Relaxed point defects in CdSb2O6 (Pnma)

Each is one defect in a periodic cell, named by the atoms that it adds and removes. Nearby atoms may have rearranged, and its site needn't be the most stable one. Unless it was free, the lattice is the bulk crystal's, which may come from another functional.

Cd in place of one Sb atom (Cd9O48Sb15, charge -3), loosely relaxed in r2SCAN+rVV10:
72
Lattice="0 7.4059 -5.3059 0 7.4059 5.3059 10.9873 0 0" pbc="T T T"
Sb 1.547 7.394 -5.021
O 7.83 7.916 -4.664
O 10.75 7.751 -4.095
O 5.276 7.758 -3.891
O 6.833 5.561 -3.651
O 2.325 7.833 -3.277
O 3.936 5.53 -3.1
Sb 7.048 7.4 -2.948
Cd 10.532 5.563 -2.847
Sb 3.952 3.687 -2.384
Sb 3.996 7.4 -2.367
Cd 0.455 9.181 -2.374
Sb 3.957 11.086 -2.375
O 7.121 9.286 -2.318
O 8.663 4.172 -2.019
O 8.62 6.922 -1.987
O 8.647 11.622 -2.015
O 4.226 9.262 -1.71
O 5.822 7.078 -1.461
O 5.739 4.077 -1.445
O 5.749 11.446 -1.432
O 0.085 7.072 -1.332
O 0.23 3.991 -1.231
O 0.179 11.566 -1.243
O 9.63 1.831 -1.006
O 9.601 9.293 -0.951
O 3.145 4.141 -0.671
O 3.412 6.811 -0.695
O 3.202 11.688 -0.674
O 1.639 9.433 -0.511
O 1.612 1.838 -0.379
Sb 9.463 3.656 -0.288
Sb 9.483 7.427 -0.259
Sb 9.458 11.116 -0.292
Cd 5.975 1.866 -0.22
Cd 5.977 9.229 -0.239
Cd 4.996 5.57 0.22
Sb 1.532 11.16 0.222
Cd 5.05 12.956 0.194
Sb 1.511 3.691 0.318
Cd 1.619 7.383 0.284
O 9.322 5.505 0.354
O 9.338 12.975 0.407
O 7.786 3.22 0.618
O 7.746 7.864 0.603
O 7.811 10.634 0.639
O 1.336 12.968 0.952
O 1.328 5.383 1.102
O 10.696 3.228 1.219
O 10.745 10.817 1.219
O 5.26 3.381 1.412
O 10.47 7.744 1.365
O 5.269 10.747 1.415
O 5.235 7.772 1.455
O 6.803 5.566 1.682
O 2.394 3.078 1.979
O 2.34 10.636 1.957
O 3.927 5.556 2.313
O 2.25 7.881 2.307
Sb 7.025 3.741 2.356
Cd 10.543 5.624 2.37
Sb 7.01 7.404 2.356
Sb 7.021 11.142 2.359
Cd 0.474 9.213 2.791
Sb 3.931 7.446 2.978
O 7.121 9.271 3.019
O 8.581 6.878 3.363
O 4.24 9.291 3.637
O 5.739 7.081 3.886
O 0.231 7.05 4.104
O 3.257 6.968 4.777
Sb 9.466 7.422 5.02

Cd in place of one Sb atom (Cd9O48Sb15, charge -2, atomic moments summing to 0.9 μB), relaxed in r2SCAN+rVV10:
72
Lattice="0 7.4059 -5.3059 0 7.4059 5.3059 10.9873 0 0" pbc="T T T"
Sb 1.547 7.383 -5.019
O 7.832 7.913 -4.656
O 10.754 7.75 -4.085
O 5.278 7.754 -3.889
O 6.842 5.56 -3.642
O 2.33 7.858 -3.288
O 3.924 5.532 -3.098
Cd 10.523 5.559 -2.853
Sb 7.05 7.399 -2.939
Sb 3.96 3.686 -2.391
Sb 3.996 7.401 -2.369
Cd 0.447 9.198 -2.399
Sb 3.962 11.09 -2.383
O 7.119 9.285 -2.307
O 8.669 4.175 -2.02
O 8.644 6.927 -1.984
O 8.66 11.614 -2.014
O 4.205 9.265 -1.72
O 5.818 7.078 -1.453
O 5.736 4.07 -1.444
O 5.742 11.451 -1.431
O 0.109 7.068 -1.308
O 0.233 4.006 -1.235
O 0.206 11.521 -1.244
O 9.645 1.835 -0.982
O 9.617 9.281 -0.954
O 3.148 4.155 -0.676
O 3.397 6.828 -0.685
O 3.185 11.654 -0.675
O 1.626 9.377 -0.493
O 1.61 1.829 -0.39
Sb 9.456 3.665 -0.288
Sb 9.457 11.104 -0.288
Cd 5.969 1.864 -0.219
Sb 9.466 7.432 -0.243
Cd 5.963 9.235 -0.24
Cd 5.014 5.577 0.214
Sb 1.533 11.15 0.243
Cd 5.054 12.958 0.199
Sb 1.522 3.684 0.28
Cd 1.591 7.381 0.284
O 9.333 5.513 0.36
O 9.356 12.966 0.401
O 7.795 3.219 0.628
O 7.745 7.871 0.613
O 7.813 10.628 0.641
O 1.335 12.961 0.964
O 1.325 5.431 1.067
O 10.726 3.284 1.219
O 10.751 10.798 1.218
O 5.259 3.383 1.408
O 10.494 7.735 1.361
O 5.271 10.75 1.412
O 5.238 7.772 1.452
O 6.809 5.566 1.689
O 2.354 3.145 1.984
O 2.341 10.617 1.961
O 3.909 5.558 2.3
O 2.257 7.889 2.25
Sb 7.026 3.74 2.362
Cd 10.512 5.615 2.391
Sb 7.011 7.404 2.365
Sb 7.025 11.139 2.361
Cd 0.456 9.21 2.807
Sb 3.941 7.443 2.966
O 7.121 9.271 3.028
O 8.594 6.886 3.36
O 4.216 9.285 3.634
O 5.735 7.081 3.888
O 0.23 7.041 4.106
O 3.237 6.949 4.745
Sb 9.464 7.42 5.027

Sb in place of one O atom (Cd8O47Sb17, charge +1), loosely relaxed in r2SCAN+rVV10:
72
Lattice="0 7.4059 -5.3059 0 7.4059 5.3059 10.9873 0 0" pbc="T T T"
Sb 1.662 7.442 -5.021
O 7.829 7.884 -4.638
O 10.503 7.653 -4.027
O 5.226 7.753 -3.882
O 6.846 5.527 -3.651
Cd 9.368 9.26 -3.116
O 3.908 5.538 -3.003
Cd 10.5 5.55 -2.95
Sb 6.939 7.328 -2.941
Sb 4.002 3.671 -2.373
Sb 4.049 11.14 -2.371
Sb 3.858 7.466 -2.31
Sb 1.273 8.887 -2.324
O 7.182 9.264 -2.335
O 8.681 4.23 -2.062
O 8.772 11.438 -2.07
O 8.658 6.976 -1.993
O 4.298 9.352 -1.647
O 5.796 4.026 -1.436
O 5.699 7.092 -1.424
O 5.812 11.535 -1.424
O 0.253 4.133 -1.285
O 0.4 7.061 -1.213
O 0.315 11.342 -1.236
O 9.659 1.83 -0.975
O 9.8 9.189 -0.922
O 3.229 4.223 -0.653
O 3.185 11.593 -0.679
O 1.645 1.946 -0.609
Sb 9.504 3.702 -0.387
O 3.313 6.916 -0.426
Sb 9.506 7.367 -0.253
O 1.715 9.198 -0.317
Sb 9.516 11.035 -0.265
Cd 6.002 1.834 -0.217
Cd 6.01 9.257 -0.224
Sb 1.569 3.689 0.188
Cd 5.098 5.545 0.183
Cd 5 12.987 0.242
Sb 1.581 11.156 0.322
O 9.35 12.882 0.298
O 9.43 5.531 0.364
Sb 1.63 7.261 0.421
O 7.889 7.908 0.649
O 7.846 10.582 0.613
O 7.947 3.19 0.704
O 1.378 5.441 1.043
O 1.324 12.93 0.981
O 10.775 3.333 1.139
O 10.816 7.663 1.238
O 10.782 10.702 1.228
O 5.325 3.38 1.408
O 5.328 7.766 1.419
O 5.288 10.754 1.41
O 6.913 5.584 1.626
O 2.464 3.086 1.925
O 2.389 10.553 1.986
O 2.341 7.857 2.102
O 3.948 5.551 2.218
Sb 7.042 11.102 2.337
Sb 7.025 3.801 2.361
Sb 7.079 7.407 2.359
Cd 10.599 5.487 2.481
Cd 0.448 9.224 2.839
Sb 4.053 7.425 2.924
O 7.192 9.258 3.034
O 8.718 6.848 3.247
O 4.239 9.252 3.621
O 5.826 7.056 3.865
O 0.283 7.051 4.121
O 3.26 6.833 4.572
Sb 9.464 7.352 4.968

Sb in place of one O atom (Cd8O47Sb17, charge +3), loosely relaxed in r2SCAN+rVV10:
72
Lattice="0 7.4059 -5.3059 0 7.4059 5.3059 10.9873 0 0" pbc="T T T"
Sb 1.635 7.407 -4.994
O 7.959 7.859 -4.596
O 10.751 7.709 -4.099
O 5.3 7.711 -3.975
O 6.901 5.49 -3.662
Cd 9.283 9.191 -3.181
O 3.938 5.474 -3.08
Cd 10.512 5.58 -2.876
Sb 6.949 7.285 -2.939
Sb 3.828 7.415 -2.553
Sb 4.025 11.12 -2.376
Sb 4.046 3.647 -2.346
O 7.15 9.238 -2.338
O 8.705 4.218 -2.058
Sb 0.912 9.422 -2.086
O 8.708 7.024 -2.03
O 8.775 11.438 -2.05
O 4.108 9.263 -1.767
O 5.624 7.079 -1.499
O 5.819 4.018 -1.424
O 5.78 11.426 -1.405
O 0.294 4.048 -1.261
O 0.401 11.325 -1.254
O 0.319 7.093 -1.212
O 9.724 1.824 -0.974
O 9.859 9.237 -0.94
O 3.157 6.909 -0.716
O 3.248 4.18 -0.621
O 3.22 11.585 -0.633
O 1.683 1.85 -0.38
Sb 9.503 3.693 -0.376
Cd 5.887 9.197 -0.269
O 1.714 9.269 -0.261
Cd 6.018 1.835 -0.224
Sb 9.504 7.374 -0.244
Sb 9.494 11.067 -0.236
Sb 1.582 3.712 0.227
Cd 5.048 5.593 0.169
Cd 5.086 12.93 0.206
Sb 1.603 7.285 0.345
O 9.457 12.917 0.319
O 9.428 5.522 0.352
Sb 1.643 11.206 0.414
O 7.859 7.891 0.611
O 7.859 10.557 0.618
O 7.951 3.162 0.711
O 1.37 5.479 1.017
O 1.368 13.005 1.061
O 10.77 3.337 1.191
O 10.811 7.701 1.241
O 10.82 10.778 1.224
O 5.299 3.377 1.412
O 5.301 7.729 1.411
O 5.308 10.693 1.427
O 6.895 5.561 1.634
O 2.363 3.169 2.004
O 2.38 7.874 2.016
O 2.361 10.588 2.088
O 3.915 5.547 2.25
Sb 7.07 7.387 2.346
Sb 7.062 11.064 2.345
Sb 7.013 3.78 2.365
Cd 10.562 5.523 2.429
Sb 4.032 7.414 2.941
Cd 0.529 9.214 2.862
O 7.213 9.225 3.053
O 8.725 6.833 3.243
O 4.218 9.229 3.647
O 5.81 7.029 3.856
O 0.349 7.022 4.098
O 3.229 6.868 4.644
Sb 9.528 7.356 4.928

Sb in place of one O atom (Cd8O47Sb17, charge +5), loosely relaxed in r2SCAN+rVV10:
72
Lattice="0 7.4059 -5.3059 0 7.4059 5.3059 10.9873 0 0" pbc="T T T"
Sb 1.731 7.345 -5.159
O 7.909 7.906 -4.558
O 5.257 7.695 -3.904
O 6.862 5.453 -3.686
O 2.281 7.863 -3.367
O 3.911 5.529 -3.06
Sb 9.187 9.246 -2.98
Sb 6.919 7.193 -2.934
Cd 10.597 5.528 -2.822
Sb 3.993 3.648 -2.396
Sb 3.932 7.383 -2.396
O 7.238 9.214 -2.407
Sb 3.954 11.09 -2.399
Cd 0.964 9.303 -2.275
O 8.727 7.1 -2.092
O 8.734 11.305 -2.088
O 8.65 4.233 -2.01
O 4.135 9.236 -1.764
O 5.772 3.981 -1.434
O 5.711 7.061 -1.414
O 5.742 11.405 -1.423
O 0.271 3.996 -1.278
O 0.239 7.12 -1.243
O 0.243 11.437 -1.198
O 9.687 1.8 -0.895
O 9.679 9.259 -0.903
O 3.224 4.148 -0.665
O 3.146 6.905 -0.684
O 3.163 11.588 -0.671
O 1.547 1.801 -0.361
Sb 9.505 3.715 -0.356
Cd 5.895 9.257 -0.266
Cd 5.866 1.8 -0.249
Sb 9.485 7.377 -0.215
O 1.664 9.265 -0.227
Sb 9.488 11.133 -0.19
Sb 1.578 3.72 0.221
Cd 4.965 5.521 0.153
Cd 5.047 12.897 0.19
Sb 1.558 7.367 0.316
Sb 1.563 11.165 0.333
O 9.376 5.529 0.364
O 9.377 13.033 0.413
O 7.806 7.913 0.562
O 7.831 10.608 0.619
O 8.046 3.101 0.847
O 1.352 5.529 0.917
O 1.295 13.04 0.966
O 10.781 3.387 1.182
O 10.76 7.707 1.269
O 5.247 7.753 1.34
O 10.763 10.82 1.276
O 5.279 3.325 1.401
O 5.278 10.709 1.411
O 6.842 5.575 1.527
O 2.358 3.214 1.937
O 2.305 10.658 2.048
O 2.287 7.817 2.075
O 3.931 5.527 2.226
Sb 6.926 3.857 2.335
Sb 6.995 7.399 2.258
Cd 10.66 5.498 2.407
Sb 7.034 11.038 2.365
Cd 0.504 9.255 2.849
Sb 4.012 7.404 2.855
O 8.63 6.722 3.144
O 7.211 9.194 3.054
O 4.137 9.214 3.593
O 5.792 7.027 3.8
O 0.187 7.062 4.229
O 3.319 6.84 4.606
Sb 9.292 7.35 4.795

Sb in place of one O atom (Cd8O47Sb17, charge +7), loosely relaxed in r2SCAN+rVV10:
72
Lattice="0 7.4059 -5.3059 0 7.4059 5.3059 10.9873 0 0" pbc="T T T"
Sb 1.771 7.323 -5.16
O 8.265 8.003 -4.317
O 5.332 7.723 -3.926
O 6.953 5.489 -3.738
O 2.304 7.876 -3.385
O 3.938 5.567 -3.115
Sb 6.93 7.181 -2.903
Sb 8.961 9.372 -2.882
Cd 10.637 5.446 -2.785
Sb 4.037 3.681 -2.475
Sb 3.945 7.403 -2.418
O 7.1 9.226 -2.358
Sb 3.893 11.12 -2.394
Cd 0.98 9.238 -2.244
O 8.766 7.187 -2.08
O 8.637 11.306 -2.088
O 8.66 4.284 -1.965
O 4.095 9.257 -1.785
O 5.796 4.029 -1.487
O 5.705 7.069 -1.414
O 5.684 11.446 -1.422
O 0.255 7.048 -1.239
O 0.226 11.461 -1.207
O 9.594 1.785 -1.068
O 0.229 3.909 -1.084
O 9.743 9.257 -1.052
O 3.316 4.193 -0.722
O 3.15 6.898 -0.706
O 3.125 11.621 -0.676
O 1.553 1.798 -0.354
Cd 5.784 1.865 -0.267
Sb 9.415 3.599 -0.32
Cd 5.839 9.283 -0.273
Sb 9.519 7.287 -0.206
O 1.646 9.248 -0.2
Sb 9.5 11.159 -0.202
Cd 4.979 5.566 0.134
Sb 1.74 3.693 0.155
Cd 5.087 12.95 0.166
Sb 1.58 7.327 0.317
Sb 1.555 11.156 0.336
O 9.396 13.045 0.402
O 9.451 5.406 0.462
O 7.883 7.925 0.552
O 7.868 10.588 0.602
O 7.898 3.085 0.87
O 1.328 5.445 0.906
O 1.28 13.038 0.965
O 10.776 7.669 1.257
O 5.27 7.789 1.325
O 10.756 10.802 1.273
O 10.437 2.655 1.401
O 5.203 3.376 1.391
O 5.322 10.766 1.354
O 6.863 5.646 1.466
O 2.274 3.228 1.947
O 2.282 7.782 2.075
O 2.292 10.7 2.07
O 3.925 5.55 2.211
Sb 7.023 7.458 2.249
Sb 6.817 3.975 2.324
Sb 7.073 11.069 2.339
Cd 10.72 5.518 2.45
Sb 4.035 7.427 2.837
Cd 0.534 9.233 2.835
O 7.186 9.241 3.048
O 8.613 6.705 3.172
O 4.119 9.253 3.543
O 5.818 7.064 3.781
O 0.234 7.094 4.215
O 3.375 6.881 4.609
Sb 9.354 7.351 4.782

Sb in place of one O atom (Cd8O47Sb17, charge +2, atomic moments summing to 0.9 μB), loosely relaxed in r2SCAN+rVV10:
72
Lattice="0 7.4059 -5.3059 0 7.4059 5.3059 10.9873 0 0" pbc="T T T"
Sb 1.651 7.441 -4.982
O 7.909 7.857 -4.62
O 10.635 7.692 -4.08
O 5.295 7.721 -3.955
O 6.89 5.491 -3.662
Cd 9.28 9.202 -3.192
O 3.942 5.468 -3.048
Cd 10.506 5.585 -2.904
Sb 6.938 7.29 -2.944
Sb 3.818 7.438 -2.476
Sb 4.039 11.127 -2.364
Sb 4.043 3.646 -2.349
O 7.16 9.249 -2.335
O 8.702 4.221 -2.067
Sb 0.933 9.358 -2.119
O 8.783 11.432 -2.061
O 8.688 7.005 -2.018
O 4.185 9.313 -1.697
O 5.65 7.08 -1.476
O 5.825 4.009 -1.421
O 5.802 11.482 -1.409
O 0.276 4.095 -1.27
O 0.401 11.281 -1.268
O 0.342 7.088 -1.203
O 9.695 1.832 -0.984
O 9.856 9.219 -0.956
O 3.251 4.192 -0.625
O 3.23 6.916 -0.581
O 3.21 11.594 -0.637
O 1.651 1.906 -0.487
Sb 9.506 3.698 -0.385
Sb 9.51 7.36 -0.251
Cd 5.927 9.212 -0.256
O 1.712 9.256 -0.276
Cd 6.019 1.826 -0.22
Sb 9.493 11.052 -0.247
Sb 1.581 3.708 0.211
Cd 5.062 5.576 0.17
Cd 5.049 12.958 0.226
O 9.427 12.898 0.294
O 9.425 5.521 0.36
Sb 1.617 7.268 0.37
Sb 1.64 11.199 0.414
O 7.88 7.897 0.62
O 7.857 10.553 0.613
O 7.947 3.175 0.703
O 1.364 5.464 1.031
O 1.329 12.974 1.029
O 10.771 3.338 1.175
O 10.814 7.695 1.237
O 10.808 10.739 1.209
O 5.308 3.378 1.414
O 5.313 7.738 1.414
O 5.312 10.694 1.423
O 6.907 5.567 1.624
O 2.387 3.156 1.993
O 2.365 7.866 2.045
O 2.373 10.557 2.071
O 3.928 5.543 2.238
Sb 7.075 7.391 2.346
Sb 7.058 11.07 2.342
Sb 7.014 3.788 2.364
Cd 10.574 5.517 2.447
Sb 4.04 7.411 2.937
Cd 0.502 9.213 2.856
O 7.214 9.23 3.043
O 8.728 6.838 3.235
O 4.232 9.23 3.643
O 5.823 7.032 3.854
O 0.326 7.031 4.106
O 3.238 6.849 4.607
Sb 9.509 7.358 4.934

Sb in place of one O atom (Cd8O47Sb17, charge +4, atomic moments summing to 0.7 μB), relaxed in r2SCAN+rVV10:
72
Lattice="0 7.4059 -5.3059 0 7.4059 5.3059 10.9873 0 0" pbc="T T T"
Sb 1.504 7.357 -5.202
O 7.933 7.874 -4.606
O 10.757 7.699 -4.184
O 5.3 7.713 -3.918
O 6.905 5.5 -3.654
Cd 9.312 9.194 -3.196
O 3.937 5.505 -3.045
Cd 10.534 5.585 -2.877
Sb 6.989 7.287 -2.931
Sb 3.962 7.389 -2.402
Sb 4.032 11.121 -2.371
Sb 4.045 3.649 -2.333
O 7.172 9.234 -2.332
O 8.712 4.221 -2.071
O 8.758 7.038 -2.057
Sb 0.92 9.391 -2.074
O 8.782 11.432 -2.053
O 4.111 9.263 -1.715
O 5.814 4.022 -1.415
O 5.713 7.066 -1.434
O 5.787 11.424 -1.402
O 0.299 4.027 -1.261
O 0.425 11.304 -1.256
O 0.345 7.097 -1.206
O 9.706 1.817 -0.996
O 9.88 9.244 -0.944
O 3.239 4.164 -0.608
O 3.194 6.895 -0.632
O 3.234 11.599 -0.628
O 1.684 1.821 -0.378
Sb 9.496 3.688 -0.389
O 1.718 9.268 -0.252
Cd 6.002 1.831 -0.219
Sb 9.508 7.374 -0.248
Cd 5.946 9.236 -0.245
Sb 9.489 11.076 -0.238
Sb 1.577 3.696 0.242
Cd 5.058 5.546 0.208
Cd 5.092 12.943 0.219
O 9.422 5.52 0.327
O 9.463 12.93 0.305
Sb 1.598 7.272 0.377
Sb 1.662 11.224 0.415
O 7.858 7.892 0.596
O 7.864 10.563 0.626
O 7.951 3.161 0.709
O 1.361 5.465 1.03
O 1.411 13.059 1.05
O 10.765 3.324 1.181
O 10.801 7.712 1.236
O 10.835 10.824 1.216
O 5.298 3.362 1.422
O 5.284 7.741 1.402
O 5.299 10.725 1.43
O 6.884 5.556 1.633
O 2.373 3.147 2.015
O 2.353 7.878 2.052
O 2.36 10.614 2.092
O 3.902 5.551 2.271
Sb 7.043 7.392 2.325
Sb 7.018 3.775 2.365
Cd 10.509 5.477 2.385
Sb 7.06 11.072 2.354
Cd 0.488 9.26 2.829
Sb 4.029 7.424 2.939
O 7.196 9.226 3.044
O 8.675 6.812 3.217
O 4.211 9.232 3.651
O 5.791 7.034 3.86
O 0.25 6.993 3.967
O 3.214 6.894 4.671
Sb 9.452 7.356 4.887

Sb in place of one O atom (Cd8O47Sb17, charge +6, atomic moments summing to 0.8 μB), loosely relaxed in r2SCAN+rVV10:
72
Lattice="0 7.4059 -5.3059 0 7.4059 5.3059 10.9873 0 0" pbc="T T T"
Sb 1.757 7.317 -5.163
O 8.091 7.969 -4.451
O 5.301 7.711 -3.91
O 6.894 5.483 -3.705
O 2.301 7.858 -3.378
O 3.922 5.54 -3.068
Sb 9.106 9.369 -2.974
Sb 6.942 7.209 -2.915
Cd 10.621 5.503 -2.814
Sb 3.991 3.657 -2.406
Sb 3.949 7.388 -2.4
O 7.204 9.238 -2.393
Sb 3.921 11.096 -2.393
Cd 0.979 9.237 -2.227
O 8.777 7.145 -2.113
O 8.708 11.321 -2.095
O 8.639 4.271 -2.024
O 4.118 9.239 -1.767
O 5.772 3.995 -1.447
O 5.724 7.068 -1.408
O 5.713 11.42 -1.416
O 0.254 3.967 -1.214
O 0.264 7.095 -1.247
O 0.239 11.435 -1.199
O 9.72 9.266 -0.968
O 9.669 1.799 -0.943
O 3.225 4.139 -0.664
O 3.153 6.888 -0.686
O 3.146 11.595 -0.668
Sb 9.458 3.698 -0.381
O 1.523 1.778 -0.349
Cd 5.828 1.823 -0.257
Cd 5.875 9.27 -0.27
Sb 9.506 7.366 -0.229
O 1.676 9.241 -0.193
Sb 9.493 11.139 -0.192
Cd 4.96 5.529 0.147
Sb 1.6 3.672 0.222
Cd 5.06 12.913 0.191
Sb 1.57 7.327 0.329
Sb 1.561 11.145 0.337
O 9.397 5.504 0.368
O 9.382 13.036 0.401
O 7.837 7.924 0.546
O 7.833 10.609 0.601
O 8.003 3.109 0.849
O 1.311 5.468 0.925
O 1.291 13.027 0.964
O 10.647 3.227 1.249
O 10.766 7.689 1.258
O 5.253 7.767 1.334
O 10.756 10.811 1.279
O 5.249 3.341 1.403
O 5.276 10.731 1.396
O 6.848 5.597 1.505
O 2.306 3.202 1.966
O 2.281 7.777 2.087
O 2.291 10.666 2.065
O 3.926 5.528 2.221
Sb 7.006 7.427 2.242
Sb 6.881 3.895 2.342
Sb 7.027 11.056 2.343
Cd 10.651 5.493 2.419
Cd 0.517 9.237 2.838
Sb 4.025 7.406 2.851
O 7.208 9.218 3.049
O 8.623 6.715 3.141
O 4.122 9.221 3.58
O 5.814 7.044 3.791
O 0.211 7.058 4.214
O 3.357 6.849 4.614
Sb 9.326 7.343 4.771

Sb in place of one Cd atom (Cd7O48Sb17, charge +3), loosely relaxed in r2SCAN+rVV10:
72
Lattice="0 7.4059 -5.3059 0 7.4059 5.3059 10.9873 0 0" pbc="T T T"
Sb 1.556 7.402 -5.02
O 7.797 7.907 -4.636
O 5.232 7.752 -3.87
O 10.801 7.899 -3.937
O 6.861 5.555 -3.619
O 2.204 7.947 -3.19
O 3.822 5.573 -3.053
Cd 10.496 5.484 -2.85
Sb 7.012 7.384 -2.914
Sb 3.958 3.684 -2.399
Sb 3.976 7.419 -2.35
Sb 0.506 9.264 -2.403
Sb 3.977 11.087 -2.35
O 7.129 9.254 -2.239
O 8.678 4.171 -1.999
O 8.687 6.897 -2.021
O 8.687 11.611 -2.024
O 4.128 9.253 -1.67
O 5.716 4.038 -1.44
O 5.731 7.057 -1.414
O 5.732 11.449 -1.414
O 0.277 7.154 -1.341
O 0.28 11.35 -1.347
O 9.8 9.254 -1.176
O 0.209 4.012 -1.146
O 9.68 1.849 -0.932
O 3.17 4.181 -0.647
O 3.184 6.896 -0.638
O 1.549 9.254 -0.611
O 3.187 11.609 -0.636
O 1.641 1.849 -0.365
Sb 9.408 3.655 -0.263
Sb 9.447 7.389 -0.311
Sb 9.444 11.119 -0.312
Cd 5.905 1.848 -0.243
Cd 5.936 9.253 -0.208
Cd 5.072 5.526 0.225
Cd 5.073 12.98 0.225
Sb 1.556 3.703 0.284
Sb 1.549 7.329 0.258
Sb 1.551 11.18 0.259
O 9.447 5.523 0.39
O 9.449 12.983 0.388
O 7.858 7.91 0.631
O 7.855 10.599 0.628
O 7.794 3.196 0.667
O 1.279 5.517 0.966
O 1.276 12.992 0.963
O 10.771 7.775 1.139
O 10.771 10.732 1.134
O 10.801 3.205 1.369
O 5.233 3.348 1.436
O 5.264 7.718 1.404
O 5.264 10.789 1.404
O 6.861 5.547 1.688
O 2.306 7.91 1.95
O 2.304 10.6 1.954
O 2.205 3.152 2.115
O 3.822 5.527 2.254
Sb 7.012 3.717 2.391
Sb 7.028 7.385 2.368
Sb 7.028 11.122 2.367
Cd 10.493 5.624 2.455
Sb 3.957 7.417 2.906
Cd 0.472 9.255 2.872
O 7.112 9.254 3.023
O 8.678 6.933 3.309
O 4.126 9.253 3.575
O 5.717 7.064 3.866
O 0.209 7.093 4.161
O 3.167 6.919 4.656
Sb 9.41 7.449 5.045

Sb in place of one Cd atom (Cd15O96Sb33, charge +1), loosely relaxed in r2SCAN+rVV10:
144
Lattice="0 -7.4059 -10.6117 0 7.4059 -10.6117 10.9873 -7.4059 0" pbc="T T T"
O 10.74 -7.079 -19.987
O 5.258 -4.042 -19.796
O 3.879 -1.849 -18.956
Sb 7.022 -3.684 -18.84
Sb 3.955 -3.722 -18.298
O 7.121 -5.554 -18.17
O 8.686 -7.875 -17.917
O 5.726 -3.366 -17.339
O 0.25 -0.272 -17.174
O 9.705 -5.554 -16.867
O 3.168 -3.208 -16.573
O 3.172 -0.478 -16.568
O 1.571 1.852 -16.327
Sb 9.433 -7.415 -16.17
Sb 9.432 -3.693 -16.169
Cd 5.928 -5.554 -16.134
Sb 1.532 -3.694 -15.651
Cd 5.04 -1.855 -15.695
Sb 1.546 -0.053 -15.616
O 9.392 -9.265 -15.53
O 7.811 -6.905 -15.264
O 7.811 -4.203 -15.263
O 1.315 -1.863 -14.962
O 10.753 -11.455 -14.692
O 10.757 -7.067 -14.704
O 10.757 -4.04 -14.702
O 5.257 -7.069 -14.493
O 5.257 -4.039 -14.492
O 5.256 0.336 -14.496
O 6.833 -9.255 -14.225
O 6.833 -1.854 -14.225
O 2.313 -4.191 -13.922
O 2.321 0.502 -13.922
O 2.321 3.202 -13.922
O 3.872 -1.85 -13.651
Cd 10.524 -9.27 -13.467
Sb 7.019 -7.426 -13.532
Sb 7.019 -3.683 -13.531
Cd 10.524 -1.838 -13.467
Sb 7.025 -0.019 -13.544
Sb 3.954 -7.385 -12.993
Cd 0.452 -5.554 -13.039
Sb 3.954 -3.724 -12.992
Sb 3.967 0.019 -12.986
Cd 0.45 1.852 -13.034
O 7.101 -5.554 -12.881
O 8.665 -10.621 -12.615
O 8.669 -7.889 -12.621
O 8.668 -3.218 -12.621
O 8.665 -0.486 -12.615
O 4.152 -5.555 -12.309
O 4.159 1.851 -12.31
O 5.721 -7.745 -12.035
O 5.72 -3.364 -12.034
O 5.732 -0.339 -12.036
O 0.229 -3.371 -11.84
O 0.233 -0.337 -11.847
O 0.233 4.041 -11.847
O 9.653 -12.959 -11.555
O 9.648 -5.553 -11.575
O 3.172 -7.89 -11.261
O 3.172 -3.219 -11.26
O 3.173 -0.491 -11.269
O 3.172 4.194 -11.268
O 1.606 -5.555 -10.976
O 1.612 1.851 -11
Sb 9.44 -11.125 -10.889
Sb 9.451 -7.382 -10.891
Sb 9.45 -3.724 -10.892
Sb 9.439 0.019 -10.888
Cd 5.948 -5.554 -10.833
Cd 5.95 1.852 -10.83
Cd 5.042 -9.26 -10.392
Cd 5.041 -1.848 -10.391
Sb 1.527 -7.435 -10.346
Sb 1.526 -3.675 -10.346
Sb 1.532 -0.019 -10.343
Sb 1.532 3.721 -10.342
O 9.367 -9.253 -10.235
O 9.367 -1.854 -10.235
O 7.811 -6.917 -9.958
O 7.81 -4.19 -9.959
O 7.809 -11.598 -9.95
O 7.808 0.491 -9.948
O 1.327 -1.851 -9.657
O 1.326 5.554 -9.656
O 10.738 -11.434 -9.376
O 10.75 -7.066 -9.389
O 10.749 -4.042 -9.389
O 5.26 -7.066 -9.188
O 5.259 -4.042 -9.188
O 5.257 0.34 -9.183
O 6.83 -9.258 -8.905
O 6.83 -1.85 -8.905
O 2.304 -6.93 -8.592
O 2.302 -4.177 -8.591
O 2.316 0.484 -8.616
O 2.316 3.218 -8.616
O 3.879 -1.853 -8.343
Cd 10.513 -9.232 -8.193
Sb 7.03 -7.424 -8.232
Sb 7.03 -3.684 -8.233
Cd 10.511 -1.878 -8.193
Sb 7.021 -0.018 -8.227
Cd 0.459 1.851 -7.756
Sb 3.975 -7.391 -7.685
Sb 3.973 -3.717 -7.685
Sb 3.955 0.02 -7.685
Sb 0.461 -5.558 -7.623
O 7.102 -5.554 -7.571
O 8.685 -10.639 -7.305
O 8.665 -7.902 -7.297
O 8.664 -3.207 -7.297
O 4.134 -5.554 -7.001
O 4.153 1.852 -7.003
O 5.729 -7.741 -6.726
O 5.728 -3.368 -6.726
O 5.726 -0.336 -6.726
O 0.247 -3.427 -6.559
O 0.232 -0.35 -6.535
O 0.232 4.053 -6.536
O 9.658 -5.554 -6.278
O 3.172 -3.224 -5.955
O 3.167 -0.494 -5.96
O 1.608 1.852 -5.708
Sb 9.457 -7.375 -5.581
Sb 9.457 -3.734 -5.581
Cd 5.946 -5.554 -5.524
Cd 5.04 -1.848 -5.084
Sb 1.545 -3.648 -5.004
Sb 1.531 -0.007 -5.037
O 9.39 -9.249 -4.917
O 7.815 -6.918 -4.657
O 7.815 -4.19 -4.656
O 1.315 -1.838 -4.348
O 10.752 -7.058 -4.08
O 5.257 -4.039 -3.883
O 2.313 0.49 -3.309
O 3.872 -1.853 -3.04
Sb 7.025 -3.684 -2.931
Sb 3.967 -3.722 -2.374
O 7.105 -5.554 -2.271
O 5.732 -3.363 -1.424
O 0.228 -0.331 -1.227
